Relaxed surfaces of KIn3WTa3O12 (R-3m)

Miller indices refer to the conventional cell with roughly a = 7.5 Å, c = 18.4 Å. A slab's termination, or an adsorbate's site, needn't be the most stable one. Unless it was free, the lattice is the bulk crystal's, which may come from another functional.

A (0001) slab (6 In, 2 K, 24 O, 6 Ta and 2 W atoms), relaxed in r2SCAN with the first 17 atoms held:
40
Lattice="7.4611 0 0 -3.7305 6.4615 0 0 0 26.2348" pbc="T T F"
W 0 0 11.215
In 3.731 0 11.215
In -1.865 3.231 11.215
In 1.865 3.231 11.215
O 0 1.558 12.349
O -2.382 5.683 12.349
O 2.382 5.683 12.349
O -1.39 3.505 13.886
O 1.39 3.505 13.886
O 0 5.913 13.886
Ta 0 2.154 14.268
K 3.731 2.154 14.268
Ta -1.865 5.385 14.268
Ta 1.865 5.385 14.268
O 1.39 0.802 14.65
O 6.071 0.802 14.65
O 3.731 4.857 14.65
O 0 1.569 7.481
O -2.372 5.677 7.481
O 2.372 5.677 7.481
K 0 4.308 7.587
O 3.731 0.599 7.943
O 2.384 2.931 7.943
O 5.077 2.931 7.943
Ta 1.796 1.037 8.112
Ta 5.665 1.037 8.112
Ta 3.731 4.388 8.112
O 1.366 0.788 9.883
O 6.095 0.788 9.883
O 3.731 4.885 9.883
O 0 2.702 16.077
O -1.391 5.111 16.077
O 1.391 5.111 16.077
In 1.736 1.002 17.446
In 5.725 1.002 17.446
In 3.731 4.457 17.446
W 0 4.308 17.453
O -1.416 3.49 18.215
O 1.416 3.49 18.215
O 0 5.943 18.215

A (10-11) slab (6 In, 2 K, 24 O, 6 Ta and 2 W atoms), relaxed in r2SCAN with the first 14 atoms held:
40
Lattice="7.4611 0 0 -3.7305 6.4745 0 0 0 27.6935" pbc="T T F"
Ta 1.865 1.088 11.974
Ta 5.596 1.088 11.974
W 0 4.325 11.974
In 3.731 4.325 11.974
O 3.731 1.624 12.345
O -1.349 5.653 12.331
O 1.349 5.653 12.331
O 0 3.774 13.82
O 1.39 1.352 13.873
O 6.071 1.352 13.873
Ta 0 2.162 15.021
K 3.731 2.162 15.021
In -1.865 5.4 15.021
In 1.865 5.4 15.021
In -1.845 3.858 7.664
In 1.845 3.858 7.664
O -1.409 5.944 7.865
O 1.409 5.944 7.865
K 0 0.648 8.767
Ta 0 6.351 9.064
O 2.377 0.924 10.122
O 5.084 0.924 10.122
O 0 4.779 10.075
O 0 0.558 11.61
O -1.344 3.024 11.68
O 1.344 3.024 11.68
O -1.465 3.137 16.169
O 1.465 3.137 16.169
O 0 0.792 16.303
Ta -1.803 3.339 17.968
Ta 1.803 3.339 17.968
O -2.364 5.247 18.021
O 2.364 5.247 18.021
O 3.731 2.922 18.13
W 0 0.122 18.47
O 1.381 1.543 18.514
O 6.08 1.543 18.514
O 0 3.894 18.566
In 3.731 0.066 18.82
O 3.731 6.32 20.145

A (10-17) slab (15 In, 5 K, 60 O, 15 Ta and 5 W atoms), relaxed in r2SCAN with the first 35 atoms held:
100
Lattice="7.4611 0 0 -3.7305 16.2662 0 0 0 27.687" pbc="T T F"
O 3.731 10.088 11.727
O 2.382 1.44 12.33
O 5.079 1.44 12.33
O 0 7.558 12.361
O -2.341 12.319 12.631
O 2.341 12.319 12.631
In 1.865 5.582 12.784
In 5.596 5.582 12.784
K 0 13.715 12.784
Ta 3.731 13.715 12.784
O -2.341 15.111 12.937
O 2.341 15.111 12.937
O 3.731 3.605 13.207
O -1.349 9.724 13.238
O 1.349 9.724 13.238
O 0 1.076 13.84
Ta 1.865 0.443 13.996
Ta 5.596 0.443 13.996
W 0 8.576 13.996
In 3.731 8.576 13.996
O 0 16.077 14.153
O -1.349 7.429 14.755
O 1.349 7.429 14.755
O 3.731 13.547 14.786
O 2.341 2.042 15.056
O 5.12 2.042 15.056
K 0 3.438 15.209
Ta 3.731 3.438 15.209
In -1.865 11.571 15.209
In 1.865 11.571 15.209
O 2.341 4.834 15.362
O 5.12 4.834 15.362
O 0 9.594 15.632
O -2.382 15.713 15.663
O 2.382 15.713 15.663
O 3.756 0.796 7.011
K 0.015 1.905 7.312
In -1.198 9.969 7.521
O 3.165 12.747 7.742
O 5.294 3.246 7.847
O 2.211 3.251 7.838
In 2.067 10.59 7.799
Ta 3.754 2.184 8.082
O -0.141 8.222 8.382
O -2.089 13.929 8.747
O 3.754 5.287 8.804
O 0.015 4.343 8.881
In 0.194 12.9 9.067
Ta 1.904 4.714 9.249
Ta 5.586 4.713 9.276
W 4.031 12.844 9.278
O -2.341 11.453 9.737
O 3.747 1.616 9.902
O 2.434 11.675 9.95
O 1.429 6.39 9.952
K 3.74 7.897 9.955
O -1.398 6.344 10.052
Ta 0.015 7.865 10.169
In 1.779 15.709 10.184
In -1.715 15.755 10.182
O 1.422 9.134 10.499
O -1.43 9.082 10.591
O 3.596 13.973 10.729
O 5.156 3.737 10.775
O 2.326 3.753 10.757
In -0.039 2.036 11.386
O -0.019 11.372 11.354
Ta -1.861 10.649 11.629
Ta 1.86 10.736 11.561
W 3.724 2.562 11.652
O 3.744 7.096 16.225
Ta 5.629 6.536 16.418
In 0.234 14.373 16.372
Ta 1.919 6.421 16.481
W 3.662 14.684 16.528
O -0.002 5.791 16.692
O -2.277 13.44 17.105
O 3.517 3.087 17.154
O -1.407 8.112 17.349
O 2.402 13.608 17.409
In 2.325 0.64 17.543
O 1.441 7.967 17.579
O -1.451 10.823 17.795
Ta 0.065 9.274 17.918
O -3.547 15.772 17.934
O 2.555 5.381 17.978
O 1.503 10.744 18.124
O 5.126 5.8 18.291
W 4.111 4.234 18.508
O 5.731 3.275 18.567
Ta -1.812 12.417 18.568
K 3.867 8.649 18.807
In 5.712 1.075 18.997
O -0.053 13.058 18.971
Ta 1.861 12.282 19.113
In -0.001 5.069 19.165
O 3.929 12.311 19.317
O -0.269 9.054 19.618
O 3.499 3.861 20.063
O 1.665 11.897 20.782

A (11-26) slab (15 In, 5 K, 60 O, 15 Ta and 5 W atoms), relaxed in r2SCAN with the first 40 atoms held:
100
Lattice="10.5595 0 0 -5.2718 11.7988 0 0 0 27.0745" pbc="T T F"
O -1.259 3.302 11.306
W 0.032 4.732 11.329
K 5.312 4.732 11.329
In -2.604 10.632 11.329
Ta 2.676 10.632 11.329
O 1.323 6.162 11.352
O 6.635 2.363 11.625
O 2.024 8.86 11.914
O 5.935 8.876 11.96
O 1.323 3.603 12.207
In 0.032 1.194 12.51
Ta 5.312 1.194 12.51
O 3.988 2.661 12.516
In -2.604 7.093 12.51
Ta 2.676 7.093 12.51
O 1.363 11.525 12.505
O 4.029 10.583 12.814
O -0.583 5.31 13.061
O 3.328 5.326 13.107
O 3.988 0.024 13.396
Ta 2.676 3.555 13.692
In 7.955 3.555 13.692
O 4.029 8.024 13.668
K 0.04 9.454 13.692
W 5.32 9.454 13.692
O -3.949 10.884 13.715
O 1.363 7.085 13.988
O 2.024 1.783 14.276
O 5.935 1.799 14.322
O 6.611 8.325 14.569
Ta 2.676 0.016 14.873
In 7.955 0.016 14.873
O 1.363 4.448 14.868
Ta 0.04 5.915 14.873
In 5.32 5.915 14.873
O -1.284 7.382 14.878
O 4.029 3.506 15.177
O 4.705 10.032 15.424
O -1.944 10.048 15.47
O -1.284 4.746 15.759
O 1.137 2.92 6.916
In 3.483 3.031 7.346
O 4.665 0.661 7.545
O -1.304 4.961 7.526
O -2.171 7.467 7.807
In 2.906 9.187 7.751
Ta -0.122 3.577 8.027
O 4.552 7.743 8.421
K 5.249 11.715 8.615
O 9.331 2.234 8.656
O -1.065 10.245 8.703
In 3.033 6.085 8.841
Ta -2.439 5.809 8.92
W 5.394 0.066 9.011
O 6.671 1.44 9.045
Ta -2.196 8.857 9.067
O -3.957 9.58 9.241
O 7.316 4.166 9.422
O 0.749 4.14 9.574
In 0.636 8.031 9.737
O 1.428 10.615 9.691
O 6.885 7.028 9.882
Ta 5.258 8.3 10.09
O 3.99 9.784 10.105
Ta 7.922 2.331 10.175
O -1.193 5.809 10.273
In 2.52 2.065 10.441
O 4.592 0.638 10.579
O 8.611 0.614 10.756
O 4.029 7.052 10.981
O 4.025 0.932 15.979
O 6.56 3.765 16.085
W 5.185 2.37 16.185
Ta -2.48 8.306 16.167
O 1.447 0.026 16.364
O 7.255 6.515 16.508
In 2.749 9.103 16.534
O 0.787 6.587 16.595
K 0.557 2.746 16.789
O 6.507 1.165 16.952
O -3.809 9.176 17.235
O 9.37 0.333 17.292
Ta 7.714 4.822 17.354
O -1.2 8.178 17.543
Ta 5.484 10.624 17.5
O 4.507 2.955 17.723
In 4.205 5.161 17.914
O 8.542 3.122 18.025
O 4.172 9.379 18.049
Ta 8.004 1.325 18.14
W 0.155 6.334 18.303
O 6.332 5.002 18.548
In 0.144 9.7 18.476
O -1.566 5.768 18.585
O 1.063 4.915 18.723
In 2.934 0.308 18.78
O -4.308 11.174 19.066
K 6.399 7.66 19.319
O 0.737 7.623 19.368
O 7.634 0.788 19.753
